Relaxed point defects in Ta10Mg21N30 (P1)

Each is one defect in a periodic cell, named by the atoms that it adds and removes. Nearby atoms may have rearranged, and its site needn't be the most stable one. Unless it was free, the lattice is the bulk crystal's, which may come from another functional.

One interstitial H atom (HMg42N60Ta20), relaxed in r2SCAN with the lattice free:
123
Lattice="4.5257 -6.8293 -0.0306 6.259 6.7788 -0.0272 9.754 7.7017 17.4636" pbc="T T T"
N 5.387 -0.083 -0.025
N 6.255 6.722 -0.025
Ta 4.53 -1.895 0.343
Ta 5.399 4.91 0.337
N 3.73 -3.955 0.475
N 4.595 2.848 0.473
Mg 3.585 0.912 0.808
Mg 8.978 0.891 0.783
N 8.214 -1.165 1.099
N 2.82 -1.142 1.124
Mg 7.24 -3.049 1.376
Mg 8.107 3.752 1.38
N 6.303 -5.011 1.624
N 7.168 1.793 1.621
Mg 6.323 -0.157 1.954
Mg 7.193 6.644 1.954
N 5.297 -2.065 2.194
N 6.162 4.74 2.194
Mg 10.768 2.674 2.532
Mg 5.379 2.703 2.557
N 9.772 0.709 2.842
N 4.374 0.734 2.869
Ta 3.606 -1.133 3.195
Ta 9.006 -1.145 3.151
N 8.094 -3.204 3.346
N 8.961 3.603 3.353
Ta 2.722 1.79 3.711
Ta 8.098 1.768 3.712
N 8.169 6.523 3.85
N 7.303 -0.278 3.852
Mg 6.293 -2.209 4.182
Mg 7.157 4.59 4.187
N 6.384 2.535 4.51
N 11.781 2.513 4.492
Mg 10.805 0.628 4.748
Mg 5.416 0.649 4.775
N 9.889 -1.338 5.006
N 10.749 5.468 5.006
Mg 9.877 3.522 5.336
Mg 4.495 3.544 5.354
N 8.86 1.616 5.566
N 9.723 8.419 5.558
Mg 8.066 -0.432 5.904
Mg 8.929 6.374 5.909
N 7.082 -2.404 6.236
N 7.949 4.396 6.242
Ta 12.554 2.559 6.477
Ta 7.176 2.575 6.556
N 11.652 0.475 6.732
N 6.259 0.502 6.772
Ta 6.221 5.512 7.09
Ta 11.62 5.483 7.095
N 10.863 3.402 7.246
N 5.454 3.412 7.284
Mg 10.683 8.267 7.471
Mg 9.846 1.466 7.552
N 9.085 -0.583 7.805
N 9.952 6.235 7.821
Mg 8.965 4.328 8.139
Mg 14.371 4.289 8.106
N 8.019 2.341 8.416
N 13.463 2.303 8.4
Mg 7.346 0.346 8.625
Mg 8.164 7.168 8.648
N 7.114 5.318 9.006
N 12.498 5.289 8.979
Mg 11.585 3.29 9.252
Mg 6.213 3.387 9.282
H 11.47 8.216 9.616
Mg 9.826 -0.633 9.834
Mg 10.655 6.072 9.856
N 15.081 4.109 10.119
N 9.705 4.131 10.154
Ta 14.159 2.34 10.463
Ta 8.86 2.362 10.507
N 14.252 7.068 10.641
N 8.9 7.08 10.659
Ta 7.933 5.273 10.994
Ta 13.366 5.29 10.953
N 13.417 9.975 11.143
N 12.568 3.163 11.167
Mg 11.566 1.234 11.537
Mg 12.458 8.059 11.585
N 10.812 -0.809 11.788
N 11.676 6.004 11.777
Mg 10.679 4.109 12.104
Mg 16.057 4.068 12.057
N 9.755 2.14 12.296
N 10.628 8.935 12.288
Mg 9.805 6.991 12.648
Mg 15.195 6.966 12.637
N 8.759 5.09 12.887
N 14.154 5.07 12.855
Mg 13.38 3.032 13.247
Mg 14.237 9.842 13.247
N 12.379 1.054 13.54
N 13.254 7.858 13.552
Ta 12.509 5.989 13.881
Ta 17.905 5.965 13.85
N 11.568 3.948 14.054
N 12.429 10.752 14.056
Ta 11.571 8.909 14.44
Ta 16.97 8.879 14.422
N 16.179 6.857 14.529
N 10.786 6.879 14.553
Mg 9.783 4.939 14.89
Mg 15.176 4.916 14.862
N 14.394 2.859 15.184
N 15.261 9.663 15.183
Mg 13.428 0.972 15.458
Mg 14.293 7.778 15.463
N 13.354 5.814 15.701
N 14.222 12.62 15.706
Mg 12.507 3.864 16.04
Mg 13.371 10.667 16.04
N 17.744 8.736 16.248
N 12.346 8.762 16.275
Mg 11.558 6.724 16.64
Mg 16.949 6.698 16.614
N 15.958 4.731 16.924
N 16.823 11.535 16.926
Ta 15.18 2.896 17.25
Ta 16.044 9.701 17.257
